Relaxed point defects in Ti3Cr2Si3 (Cmcm)

Each is one defect in a periodic cell, named by the atoms that it adds and removes. Nearby atoms may have rearranged, and its site needn't be the most stable one. Unless it was free, the lattice is the bulk crystal's, which may come from another functional.

One interstitial N atom (Cr12NSi18Ti18, net moment 2.4 μB), relaxed in r2SCAN with the lattice free:
49
Lattice="5.3308 -5.2535 0 5.3308 5.2537 0 10.6615 0.0002 12.492" pbc="T T T"
Si 5.156 -4.095 0.544
Si 7.047 0.804 0.513
Si 3.608 1.157 0.544
Cr 5.517 2.465 0.979
Cr 8.577 2.465 0.979
Cr 7.048 -2.915 1.37
Ti 5.173 -0.714 1.445
Ti 8.922 -0.714 1.445
Ti 7.047 4.813 1.578
N 7.048 -4.04 3.12
Ti 9.05 -3.743 3.12
Si 10.654 -1.641 3.12
Si 7.047 -1.148 3.12
Ti 7.047 1.503 3.12
Ti 10.376 1.512 3.12
Si 8.771 3.613 3.12
Ti 12.378 -0.44 4.663
Ti 5.173 -0.714 4.795
Ti 8.922 -0.714 4.795
Cr 12.379 2.338 4.871
Cr 10.847 -2.789 5.262
Cr 8.577 2.465 5.262
Si 7.047 0.804 5.727
Si 10.487 1.159 5.696
Si 14.27 1.158 5.697
Si 10.748 -0.874 6.77
Si 14.008 -0.876 6.771
Si 12.379 3.968 6.784
Cr 12.376 -2.472 7.261
Cr 9.077 -2.364 7.321
Cr 10.352 2.89 7.321
Ti 12.378 0.946 7.601
Ti 8.781 0.577 7.704
Ti 15.976 0.576 7.705
Si 12.378 -3.728 9.366
Ti 10.688 -1.563 9.366
Ti 14.069 -1.565 9.366
Si 10.535 1.566 9.366
Si 14.222 1.566 9.366
Ti 12.379 3.611 9.366
Ti 15.976 0.576 11.028
Ti 19.442 0.577 11.028
Ti 12.378 0.946 11.131
Cr 15.683 -2.363 11.411
Cr 14.408 2.89 11.412
Cr 12.376 -2.472 11.472
Si 17.71 -1.285 11.949
Si 14.008 -0.876 11.961
Si 16.079 4.379 11.963
